Relaxed structures from a DFT study of interstitial Al in Al2O3 (R-3c)

They can include metastable forms and reference structures, such as a clean host or a free molecule. Learned potentials proposed many of the starting structures, and made any amorphous part.

A periodic cell (Al77O114, charge +3), relaxed in HSE06:
191
Lattice="4.7529 10.9763 -4.3267 7.1293 -9.6043 -4.3267 -11.8822 -1.372 -4.3267" pbc="T T T"
O -0.726 -1.491 -11.905
O 1.661 0.104 -11.895
O -0.932 1.358 -11.866
Al 0.009 -0.027 -11.062
Al 0.003 -2.752 -10.571
Al -2.396 1.351 -10.571
Al 2.404 1.367 -10.57
O 0.734 1.245 -9.767
O -1.667 2.858 -9.767
O 0.931 4.131 -9.767
O -1.638 -5.361 -9.732
O -3.828 -4.121 -9.746
O 0.927 -4.115 -9.731
O -1.648 -2.855 -9.736
O 3.115 -2.863 -9.722
O -4.03 -1.262 -9.739
O 0.733 -1.266 -9.731
O 5.489 -1.265 -9.736
O -1.456 -0.014 -9.737
O 3.305 -0.002 -9.728
O -4.032 1.255 -9.728
O 5.484 1.258 -9.739
O 3.117 2.863 -9.737
O -3.84 4.115 -9.731
O -1.661 5.385 -9.737
Al -0.001 2.744 -9.088
Al -4.75 -5.461 -8.87
Al 0.009 -5.482 -8.885
Al -2.383 -1.38 -8.9
Al 2.385 -1.373 -8.898
Al 7.132 -1.351 -8.897
Al -4.759 2.737 -8.898
Al 4.763 2.743 -8.9
Al -2.381 6.87 -8.9
Al -2.371 -4.108 -8.406
Al 2.359 -4.102 -8.409
Al -4.763 -0.006 -8.421
Al -0.004 -0.026 -8.436
Al 4.763 -0.005 -8.421
Al 9.509 -0.008 -8.408
Al -2.398 4.133 -8.436
Al 2.401 4.127 -8.436
Al -4.749 8.223 -8.406
Al -4.753 -8.232 -8.218
O -0.914 -9.602 -7.575
O -0.722 -6.742 -7.578
O -3.297 -5.473 -7.569
O 1.464 -5.483 -7.57
O -5.487 -4.222 -7.575
O -0.724 -4.226 -7.567
O 4.06 -4.241 -7.573
O -3.106 -2.632 -7.57
O 1.651 -2.624 -7.568
O 6.395 -2.626 -7.565
O -5.681 -1.372 -7.575
O -0.925 -1.366 -7.56
O 3.827 -1.365 -7.565
O 8.583 -1.385 -7.584
O -3.116 -0.127 -7.574
O 1.631 -0.091 -7.555
O 6.405 -0.116 -7.575
O -5.473 1.484 -7.565
O -0.768 1.479 -7.646
O 4.044 1.482 -7.574
O 8.776 1.476 -7.575
O -3.272 2.749 -7.555
O 1.479 2.712 -7.646
O 6.209 2.743 -7.57
O -5.475 3.999 -7.568
O -0.712 4.042 -7.646
O 4.022 3.999 -7.56
O 8.765 3.998 -7.569
O -7.858 5.59 -7.57
O -3.098 5.601 -7.56
O 1.639 5.575 -7.555
O -5.675 6.856 -7.567
O -0.929 6.878 -7.574
O -3.104 8.122 -7.57
O -3.087 -8.345 -7.539
O -5.488 -6.732 -7.539
Al -2.407 1.331 -6.772
Al 2.427 1.366 -6.772
Al -0.021 5.536 -6.772
Al -7.158 -6.854 -6.736
Al 2.363 -6.86 -6.725
Al -2.358 -6.838 -6.735
Al -4.757 -2.736 -6.736
Al -0.004 -2.747 -6.733
Al 4.752 -2.731 -6.72
Al 9.512 -2.732 -6.725
Al -7.119 1.367 -6.72
Al 7.124 1.366 -6.735
Al -4.754 5.494 -6.733
Al 4.757 5.487 -6.733
Al -2.368 9.604 -6.735
Al 0 2.745 -6.631
Al -2.384 -1.383 -6.254
Al 2.377 -1.384 -6.259
Al -4.764 2.75 -6.259
Al 4.766 2.744 -6.254
Al -2.383 6.872 -6.254
Al 2.386 6.868 -6.259
Al 2.371 -9.602 -6.246
Al -4.762 -5.46 -6.244
Al 0.005 -5.481 -6.244
Al 4.702 -5.482 -6.207
Al -7.129 -1.376 -6.246
Al 7.133 -1.368 -6.246
Al -9.476 2.786 -6.207
Al 7.12 6.862 -6.244
O 3.106 -8.114 -5.419
O 0.92 -6.859 -5.409
O -1.647 -5.592 -5.404
O 3.085 -5.597 -5.405
O -8.779 -4.005 -5.409
O -4.028 -3.996 -5.401
O 0.724 -3.999 -5.404
O 5.497 -4.024 -5.424
O 3.301 -2.751 -5.414
O -6.208 -2.739 -5.412
O -1.454 -2.73 -5.395
O -8.785 -1.484 -5.419
O -4.025 -1.473 -5.409
O 0.733 -1.49 -5.414
O 5.478 -1.491 -5.411
O -6.408 0.118 -5.411
O -1.652 0.145 -5.4
O 3.069 0.126 -5.406
O -8.611 1.368 -5.424
O -3.803 1.396 -5.406
O 5.664 1.367 -5.409
O 0.791 1.45 -5.388
O -6.41 2.633 -5.414
O 3.077 2.614 -5.4
O -1.517 2.706 -5.388
O 0.725 4.077 -5.388
O -4.034 4.226 -5.414
O 5.468 4.223 -5.395
O -1.426 5.475 -5.4
O 3.3 5.497 -5.414
O 0.733 6.712 -5.406
O 5.477 6.743 -5.404
O 3.108 8.352 -5.414
O 0.929 9.607 -5.411
O 5.649 -6.828 -5.333
O 7.897 -5.595 -5.333
Al -2.38 -4.108 -4.571
Al 2.366 -4.111 -4.559
Al -0.015 -0.084 -4.581
Al -4.773 -0.007 -4.57
Al 4.769 -0.013 -4.57
Al 2.457 4.146 -4.581
Al -2.443 4.172 -4.581
Al 4.753 8.221 -4.559
Al 4.728 -8.242 -4.543
Al -9.485 -0.016 -4.543
Al 0 2.744 -4.326
Al 2.366 -6.858 -4.079
Al -0.004 -2.765 -4.082
Al -4.754 -2.732 -4.094
Al 4.744 -2.743 -4.082
Al -2.457 1.343 -4.072
Al 2.442 1.317 -4.071
Al -7.125 1.38 -4.082
Al 4.772 5.496 -4.082
Al 0.014 5.573 -4.071
O 3.823 -4.113 -3.251
O 4.014 -1.252 -3.257
O 1.425 0.014 -3.252
O -5.469 1.266 -3.257
O -0.726 1.412 -3.264
O 1.516 2.782 -3.264
O -3.078 2.875 -3.253
O -0.792 4.039 -3.264
O 1.651 5.344 -3.252
O 1.645 -5.373 -3.24
O -0.929 -4.118 -3.242
O -3.109 -2.862 -3.239
O 1.639 -2.85 -3.244
O -5.478 -1.254 -3.249
O -0.734 -1.223 -3.247
O -3.3 -0.008 -3.239
O 4.033 1.263 -3.239
O 3.802 4.093 -3.247
Al -2.387 -1.378 -2.393
Al 2.383 -1.383 -2.398
Al 0 2.744 -2.021
Al 0.02 -0.047 -1.881
O 0.928 -1.389 -1.078
O -1.64 -0.086 -1.097
O 0.711 1.447 -1.006

A periodic cell (Al77O114, charge +1), relaxed in HSE06:
191
Lattice="4.7529 10.9763 -4.3267 7.1293 -9.6043 -4.3267 -11.8822 -1.372 -4.3267" pbc="T T T"
O -0.727 -1.485 -11.894
O 1.665 0.102 -11.87
O -0.935 1.356 -11.834
Al 0.01 -0.026 -11.045
Al -0.002 -2.748 -10.577
Al -2.388 1.357 -10.557
Al 2.395 1.369 -10.557
O -4.024 -1.265 -9.75
O 5.484 1.263 -9.75
O -1.643 -5.375 -9.731
O -3.836 -4.118 -9.738
O 0.916 -4.115 -9.733
O -1.65 -2.862 -9.739
O 3.092 -2.84 -9.744
O 0.728 -1.26 -9.725
O 5.479 -1.25 -9.744
O -1.456 -0.01 -9.723
O 3.3 0.003 -9.725
O -4.023 1.257 -9.725
O 0.731 1.253 -9.737
O -1.657 2.856 -9.737
O 3.113 2.86 -9.723
O -3.831 4.116 -9.725
O 0.926 4.123 -9.737
O -1.656 5.382 -9.723
Al 0 2.744 -8.994
Al -4.754 -5.461 -8.865
Al -0.001 -5.494 -8.892
Al -2.384 -1.386 -8.906
Al 2.379 -1.364 -8.891
Al 7.125 -1.344 -8.898
Al -4.747 2.738 -8.891
Al 4.768 2.744 -8.906
Al -2.384 6.873 -8.906
Al -2.373 -4.122 -8.413
Al 2.318 -4.088 -8.408
Al -4.759 -0.008 -8.427
Al -0.007 -0.018 -8.414
Al 4.762 -0.002 -8.427
Al 9.508 -0.009 -8.412
Al -2.389 4.131 -8.414
Al 2.396 4.119 -8.415
Al -4.76 8.232 -8.413
Al -4.753 -8.232 -8.166
O -0.915 -9.6 -7.567
O -0.727 -6.748 -7.567
O 1.444 -5.486 -7.571
O -5.487 -4.225 -7.567
O -0.728 -4.231 -7.57
O 3.91 -4.164 -7.555
O -3.11 -2.644 -7.578
O 1.62 -2.601 -7.574
O 6.386 -2.563 -7.579
O -5.659 -1.385 -7.585
O -0.931 -1.383 -7.581
O 8.585 -1.379 -7.577
O 3.815 -1.35 -7.568
O -3.124 -0.136 -7.597
O 6.406 -0.092 -7.585
O -5.453 1.487 -7.568
O -0.75 1.486 -7.6
O 4.056 1.478 -7.598
O 8.779 1.476 -7.567
O 1.464 2.723 -7.6
O 6.221 2.745 -7.578
O -5.438 4.013 -7.574
O -0.714 4.022 -7.6
O 4.04 4.001 -7.581
O -7.849 5.609 -7.571
O -3.109 5.614 -7.581
O -5.676 6.862 -7.57
O -0.932 6.889 -7.598
O -3.111 8.131 -7.578
O -3.084 -8.348 -7.508
O -5.487 -6.729 -7.508
O -3.297 -5.469 -7.543
O 1.629 -0.075 -7.54
O -3.255 2.743 -7.54
O 8.761 3.995 -7.543
O 1.627 5.564 -7.54
Al -2.401 1.305 -6.758
Al 2.447 1.384 -6.758
Al -0.046 5.543 -6.758
Al -7.157 -6.856 -6.718
Al 2.375 -6.853 -6.728
Al -2.359 -6.839 -6.718
Al -4.759 -2.746 -6.738
Al -0.017 -2.746 -6.73
Al 4.733 -2.728 -6.732
Al 9.513 -2.746 -6.728
Al -7.105 1.381 -6.732
Al 7.134 1.368 -6.738
Al -4.746 5.504 -6.73
Al 4.763 5.474 -6.73
Al -2.375 9.61 -6.738
Al 0 2.744 -6.491
Al 2.373 -9.608 -6.256
Al 0.004 -5.488 -6.251
Al 4.732 -5.454 -6.26
Al -7.125 -1.374 -6.256
Al -2.394 -1.408 -6.273
Al 7.128 -1.368 -6.256
Al -9.466 2.745 -6.26
Al 4.793 2.747 -6.273
Al -2.399 6.893 -6.273
Al 7.127 6.864 -6.251
Al -4.76 -5.471 -6.231
Al 2.359 -1.371 -6.248
Al -4.743 2.758 -6.248
Al 2.384 6.845 -6.248
O -1.682 0.087 -5.486
O 3.142 2.616 -5.486
O -1.46 5.529 -5.486
O 3.108 -8.123 -5.411
O 0.927 -6.858 -5.412
O -1.649 -5.601 -5.399
O 3.1 -5.596 -5.404
O -8.782 -4.001 -5.412
O -4.029 -4.004 -5.399
O 0.729 -4.01 -5.407
O 5.475 -3.991 -5.391
O -1.463 -2.763 -5.417
O -6.212 -2.743 -5.424
O 3.288 -2.728 -5.398
O -8.778 -1.48 -5.411
O -4.033 -1.491 -5.418
O 0.716 -1.495 -5.412
O 5.476 -1.479 -5.415
O -6.395 0.113 -5.415
O 3.084 0.125 -5.406
O -8.57 1.37 -5.391
O -3.81 1.383 -5.406
O 5.684 1.368 -5.418
O -6.382 2.632 -5.398
O -4.029 4.243 -5.412
O 5.501 4.23 -5.417
O 3.313 5.484 -5.413
O 0.726 6.724 -5.406
O 5.485 6.752 -5.407
O 3.095 8.327 -5.398
O 0.919 9.598 -5.415
O 5.627 -6.809 -5.268
O 7.925 -5.586 -5.268
O 0.807 1.464 -5.299
O -1.513 2.685 -5.3
O 0.706 4.084 -5.3
Al -2.385 -4.118 -4.564
Al 2.382 -4.114 -4.566
Al -0.083 -0.107 -4.558
Al -4.775 -0.018 -4.571
Al 4.78 -0.01 -4.571
Al 2.512 4.098 -4.558
Al -2.428 4.242 -4.558
Al 4.749 8.235 -4.566
Al 4.729 -8.247 -4.537
Al -9.481 -0.014 -4.538
Al 2.38 -6.854 -4.086
Al 0.005 -2.809 -4.081
Al -4.756 -2.735 -4.1
Al 4.744 -2.742 -4.086
Al -2.47 1.324 -4.064
Al 2.465 1.315 -4.064
Al -7.123 1.378 -4.086
Al 0.001 2.746 -4.098
Al 4.807 5.524 -4.081
Al 0.005 5.594 -4.065
O -5.5 -1.267 -3.259
O 4.019 -1.258 -3.251
O -3.35 -0.048 -3.252
O -0.907 0.946 -3.312
O 4.093 1.239 -3.252
O -5.475 1.264 -3.251
O 2.009 2.858 -3.314
O -1.102 4.427 -3.314
O 1.652 -5.376 -3.243
O -0.934 -4.158 -3.247
O 3.831 -4.117 -3.24
O -3.115 -2.882 -3.241
O 1.653 -2.867 -3.245
O -0.725 -1.393 -3.228
O 1.442 -0.001 -3.238
O -3.098 2.868 -3.238
O 3.945 4.184 -3.228
O 1.656 5.366 -3.238
Al -2.38 -1.398 -2.406
Al 2.371 -1.378 -2.402
Al -0.019 -0.036 -1.933
Al -0.001 2.743 -1.919
O 0.92 -1.378 -1.077
O -1.658 -0.124 -1.064
O 0.706 1.417 -0.941

A periodic cell (Al77O114, charge +3), relaxed in DD-r2SCAN (32.2% exact exchange):
191
Lattice="4.7188 10.8976 -4.2966 7.0782 -9.5354 -4.2966 -11.797 -1.3622 -4.2966" pbc="T T T"
O -0.721 -1.481 -11.822
O 1.648 0.102 -11.813
O -0.925 1.348 -11.784
Al 0.008 -0.027 -10.985
Al 0.002 -2.732 -10.498
Al -2.379 1.341 -10.498
Al 2.386 1.356 -10.498
O -1.626 -5.324 -9.665
O -3.802 -4.092 -9.678
O 0.919 -4.087 -9.663
O -1.636 -2.835 -9.668
O 3.092 -2.843 -9.655
O -4.001 -1.254 -9.671
O 0.728 -1.258 -9.663
O 5.45 -1.258 -9.668
O -1.447 -0.014 -9.67
O 3.281 -0.003 -9.661
O -4.003 1.246 -9.661
O 0.729 1.236 -9.699
O 5.445 1.249 -9.671
O -1.654 2.836 -9.699
O 3.094 2.84 -9.67
O -3.813 4.084 -9.663
O 0.923 4.1 -9.699
O -1.649 5.346 -9.67
Al -0.001 2.724 -9.02
Al -4.716 -5.423 -8.807
Al 0.009 -5.443 -8.823
Al -2.366 -1.371 -8.838
Al 2.367 -1.364 -8.836
Al 7.081 -1.342 -8.835
Al -4.724 2.717 -8.836
Al 4.728 2.723 -8.838
Al -2.364 6.82 -8.838
Al 2.342 -4.074 -8.351
Al -4.729 -0.006 -8.363
Al -0.004 -0.027 -8.379
Al 4.728 -0.005 -8.363
Al 9.44 -0.008 -8.351
Al -2.381 4.102 -8.379
Al 2.383 4.096 -8.379
Al -2.354 -4.079 -8.349
Al -4.716 8.163 -8.349
Al -4.719 -8.174 -8.166
O -0.762 1.468 -7.592
O 1.468 2.692 -7.592
O -0.707 4.012 -7.592
O -0.907 -9.534 -7.523
O -3.066 -8.286 -7.487
O -5.449 -6.685 -7.487
O -0.717 -6.695 -7.525
O -3.273 -5.435 -7.516
O 1.455 -5.444 -7.518
O -5.448 -4.191 -7.523
O -0.719 -4.195 -7.515
O 4.03 -4.211 -7.521
O -3.084 -2.615 -7.518
O 1.638 -2.607 -7.516
O 6.348 -2.608 -7.513
O -5.639 -1.363 -7.523
O -0.918 -1.357 -7.508
O 3.8 -1.356 -7.513
O 8.522 -1.376 -7.531
O -3.094 -0.125 -7.521
O 1.619 -0.091 -7.503
O 6.358 -0.116 -7.523
O -5.434 1.472 -7.513
O 4.014 1.47 -7.521
O 8.712 1.464 -7.523
O -3.248 2.729 -7.503
O 6.165 2.723 -7.518
O -5.437 3.97 -7.516
O 3.992 3.97 -7.508
O 8.702 3.97 -7.516
O -7.802 5.548 -7.518
O 1.628 5.534 -7.503
O -3.076 5.559 -7.508
O -5.634 6.806 -7.515
O -0.921 6.828 -7.521
O -3.082 8.064 -7.518
Al -7.106 -6.805 -6.688
Al -2.341 -6.791 -6.688
Al 2.346 -6.811 -6.678
Al -4.722 -2.717 -6.688
Al -0.004 -2.728 -6.686
Al 4.717 -2.713 -6.673
Al 9.444 -2.714 -6.678
Al -2.39 1.322 -6.724
Al -7.068 1.357 -6.673
Al 2.408 1.356 -6.724
Al 7.072 1.355 -6.688
Al 4.723 5.447 -6.686
Al -4.721 5.453 -6.686
Al -0.02 5.494 -6.724
Al -2.352 9.534 -6.688
Al -0.001 2.724 -6.583
Al 2.354 -9.534 -6.204
Al -4.728 -5.422 -6.201
Al 0.005 -5.443 -6.202
Al 4.669 -5.443 -6.165
Al -7.078 -1.367 -6.204
Al -2.366 -1.374 -6.212
Al 2.36 -1.375 -6.217
Al 7.081 -1.359 -6.204
Al -4.73 2.729 -6.217
Al 4.731 2.724 -6.212
Al -9.408 2.764 -6.165
Al -2.366 6.822 -6.212
Al 2.369 6.818 -6.217
Al 7.07 6.812 -6.202
O 3.085 -8.058 -5.382
O 0.912 -6.81 -5.372
O -1.635 -5.552 -5.367
O 3.063 -5.557 -5.368
O -8.716 -3.978 -5.372
O -3.998 -3.969 -5.364
O 0.719 -3.972 -5.367
O 5.458 -3.997 -5.386
O -6.164 -2.72 -5.375
O -1.444 -2.711 -5.358
O 3.277 -2.732 -5.377
O -8.722 -1.473 -5.381
O -3.996 -1.462 -5.371
O 0.729 -1.479 -5.377
O 5.439 -1.48 -5.373
O -6.361 0.116 -5.373
O -1.639 0.143 -5.363
O 3.047 0.124 -5.368
O -8.55 1.357 -5.386
O -3.776 1.385 -5.368
O 0.785 1.441 -5.351
O 5.623 1.357 -5.371
O -6.364 2.614 -5.376
O 3.054 2.596 -5.363
O -1.505 2.685 -5.351
O 0.718 4.046 -5.351
O -4.005 4.194 -5.377
O 5.429 4.191 -5.358
O -1.417 5.434 -5.363
O 3.275 5.457 -5.377
O 0.728 6.663 -5.368
O 5.438 6.695 -5.367
O 3.086 8.29 -5.377
O 0.921 9.537 -5.373
O 5.609 -6.78 -5.297
O 7.839 -5.555 -5.297
Al 4.694 -8.184 -4.51
Al -2.363 -4.079 -4.539
Al 2.349 -4.082 -4.527
Al -0.014 -0.085 -4.549
Al -9.417 -0.016 -4.51
Al -4.739 -0.008 -4.538
Al 4.735 -0.014 -4.538
Al -2.426 4.14 -4.549
Al 2.439 4.117 -4.549
Al 4.719 8.162 -4.527
Al -0.001 2.724 -4.296
Al 2.349 -6.81 -4.052
Al -4.72 -2.714 -4.066
Al -0.004 -2.746 -4.055
Al 4.71 -2.724 -4.054
Al -7.074 1.369 -4.054
Al 4.738 5.456 -4.055
Al -2.44 1.331 -4.044
Al 2.425 1.308 -4.044
Al 0.013 5.533 -4.044
O 1.632 -5.336 -3.218
O -0.922 -4.089 -3.219
O 3.797 -4.085 -3.229
O -3.087 -2.842 -3.216
O 1.627 -2.829 -3.221
O -5.44 -1.247 -3.226
O -0.729 -1.215 -3.225
O 3.985 -1.244 -3.235
O -3.276 -0.009 -3.216
O 1.416 0.014 -3.23
O -5.43 1.257 -3.235
O 4.004 1.254 -3.216
O -0.719 1.402 -3.241
O 1.504 2.763 -3.241
O -3.055 2.852 -3.23
O -0.786 4.007 -3.241
O 3.775 4.063 -3.225
O 1.638 5.305 -3.23
Al -2.37 -1.37 -2.376
Al 2.365 -1.374 -2.381
Al -0.001 2.724 -2.01
Al 0.019 -0.046 -1.869
O 0.92 -1.38 -1.072
O -1.629 -0.086 -1.089
O 0.706 1.437 -1

A periodic cell (Al77O114, charge +1), relaxed in DD-r2SCAN (32.2% exact exchange):
191
Lattice="4.7188 10.8976 -4.2966 7.0782 -9.5354 -4.2966 -11.797 -1.3622 -4.2966" pbc="T T T"
O -0.723 -1.473 -11.807
O 1.652 0.101 -11.784
O -0.928 1.347 -11.749
Al 0.009 -0.025 -10.963
Al -0.003 -2.728 -10.501
Al -2.372 1.348 -10.481
Al 2.377 1.359 -10.481
O -1.632 -5.337 -9.659
O -3.81 -4.089 -9.667
O 0.907 -4.085 -9.662
O -1.638 -2.841 -9.667
O 3.069 -2.818 -9.672
O -3.996 -1.256 -9.678
O 0.722 -1.251 -9.654
O 5.439 -1.242 -9.673
O -1.447 -0.009 -9.651
O 3.274 0.003 -9.654
O -3.995 1.249 -9.654
O 0.725 1.245 -9.665
O 5.444 1.255 -9.678
O -1.645 2.836 -9.665
O 3.09 2.838 -9.651
O -3.804 4.086 -9.654
O 0.918 4.093 -9.665
O -1.644 5.344 -9.651
Al -0.001 2.724 -8.923
Al -0.002 -5.455 -8.826
Al -4.72 -5.422 -8.798
Al -2.367 -1.376 -8.839
Al 2.361 -1.354 -8.824
Al 7.073 -1.334 -8.831
Al -4.713 2.718 -8.824
Al 4.733 2.725 -8.84
Al -2.368 6.824 -8.84
Al -2.356 -4.093 -8.351
Al -4.725 -0.007 -8.365
Al -0.008 -0.018 -8.353
Al 4.727 -0.001 -8.365
Al 9.439 -0.009 -8.35
Al -2.372 4.102 -8.353
Al 2.378 4.089 -8.353
Al -4.727 8.173 -8.351
Al 2.3 -4.058 -8.347
Al -4.719 -8.173 -8.108
O -0.909 -9.531 -7.51
O -3.063 -8.288 -7.452
O -5.448 -6.682 -7.452
O -0.723 -6.7 -7.51
O -3.274 -5.431 -7.487
O 1.433 -5.447 -7.515
O -5.449 -4.194 -7.51
O -0.724 -4.2 -7.514
O 3.879 -4.133 -7.498
O -3.088 -2.626 -7.522
O 1.607 -2.583 -7.518
O 6.339 -2.545 -7.522
O -5.618 -1.375 -7.529
O -0.924 -1.374 -7.524
O 8.524 -1.369 -7.521
O 3.787 -1.339 -7.511
O -3.102 -0.133 -7.54
O 1.616 -0.074 -7.483
O 6.359 -0.091 -7.529
O -5.414 1.476 -7.511
O -0.745 1.476 -7.542
O 4.025 1.467 -7.54
O 8.715 1.465 -7.51
O -3.232 2.724 -7.483
O 1.453 2.704 -7.542
O 6.177 2.725 -7.522
O -5.4 3.985 -7.518
O -0.71 3.994 -7.542
O 4.01 3.973 -7.525
O 8.698 3.967 -7.487
O 1.614 5.523 -7.483
O -7.794 5.568 -7.515
O -3.088 5.573 -7.524
O -5.636 6.813 -7.514
O -0.925 6.839 -7.54
O -3.09 8.074 -7.522
Al -7.105 -6.807 -6.667
Al -2.343 -6.79 -6.667
Al 2.357 -6.804 -6.677
Al -4.725 -2.726 -6.686
Al -0.017 -2.727 -6.679
Al 4.698 -2.708 -6.681
Al 9.444 -2.727 -6.677
Al -2.384 1.296 -6.706
Al -7.054 1.371 -6.681
Al 2.428 1.374 -6.706
Al 7.082 1.358 -6.686
Al 4.728 5.436 -6.679
Al -4.713 5.464 -6.679
Al -0.046 5.503 -6.706
Al -2.359 9.541 -6.686
Al -0.001 2.724 -6.439
Al 2.355 -9.539 -6.209
Al -4.726 -5.432 -6.184
Al 0.003 -5.449 -6.204
Al 4.697 -5.414 -6.214
Al -7.074 -1.364 -6.209
Al -2.377 -1.398 -6.227
Al 2.342 -1.361 -6.201
Al 7.077 -1.358 -6.209
Al -9.397 2.725 -6.214
Al -4.71 2.738 -6.201
Al 4.758 2.727 -6.227
Al -2.382 6.844 -6.227
Al 2.366 6.796 -6.202
Al 7.076 6.814 -6.204
O 3.085 -8.065 -5.37
O 0.919 -6.809 -5.37
O -1.638 -5.56 -5.357
O 3.077 -5.555 -5.363
O -8.72 -3.973 -5.37
O -4 -3.976 -5.357
O 0.724 -3.982 -5.366
O 5.435 -3.963 -5.35
O -6.169 -2.723 -5.382
O -1.454 -2.744 -5.376
O 3.263 -2.707 -5.356
O -8.715 -1.468 -5.37
O -4.004 -1.48 -5.376
O 0.711 -1.484 -5.371
O 5.437 -1.467 -5.374
O -6.349 0.111 -5.374
O -1.669 0.085 -5.444
O 3.061 0.124 -5.364
O -8.51 1.36 -5.35
O -3.783 1.373 -5.364
O 5.642 1.359 -5.376
O -6.336 2.614 -5.356
O 3.12 2.599 -5.444
O -4.001 4.212 -5.371
O 5.462 4.2 -5.376
O 3.288 5.445 -5.371
O -1.452 5.489 -5.445
O 0.721 6.676 -5.364
O 5.445 6.705 -5.366
O 3.072 8.266 -5.356
O 0.911 9.529 -5.374
O 0.801 1.455 -5.257
O -1.501 2.665 -5.257
O 0.698 4.053 -5.257
O 5.587 -6.759 -5.229
O 7.868 -5.546 -5.229
Al 4.695 -8.188 -4.502
Al -2.368 -4.089 -4.528
Al 2.364 -4.085 -4.529
Al -0.082 -0.108 -4.521
Al -9.414 -0.013 -4.502
Al -4.741 -0.018 -4.534
Al 4.745 -0.01 -4.534
Al 2.493 4.069 -4.522
Al -2.412 4.211 -4.522
Al 4.714 8.177 -4.529
Al 2.362 -6.805 -4.055
Al 0.004 -2.789 -4.05
Al -4.723 -2.716 -4.068
Al 4.71 -2.722 -4.054
Al -7.072 1.368 -4.054
Al 0 2.725 -4.064
Al 4.772 5.485 -4.05
Al -2.453 1.313 -4.033
Al 2.447 1.306 -4.033
Al 0.003 5.554 -4.033
O -0.902 0.937 -3.287
O 1.997 2.837 -3.288
O -1.097 4.398 -3.288
O 1.639 -5.338 -3.217
O -0.927 -4.128 -3.221
O 3.804 -4.087 -3.214
O -3.094 -2.861 -3.214
O 1.64 -2.846 -3.218
O -0.721 -1.385 -3.201
O -5.461 -1.259 -3.232
O 3.989 -1.249 -3.224
O -3.326 -0.049 -3.226
O 1.432 -0.001 -3.212
O 4.063 1.231 -3.226
O -5.437 1.256 -3.224
O -3.077 2.846 -3.212
O 3.918 4.155 -3.202
O 1.643 5.328 -3.212
Al -2.364 -1.388 -2.384
Al 2.354 -1.367 -2.38
Al -0.021 -0.036 -1.917
Al -0.001 2.723 -1.899
O 0.912 -1.368 -1.066
O -1.646 -0.123 -1.053
O 0.7 1.407 -0.932
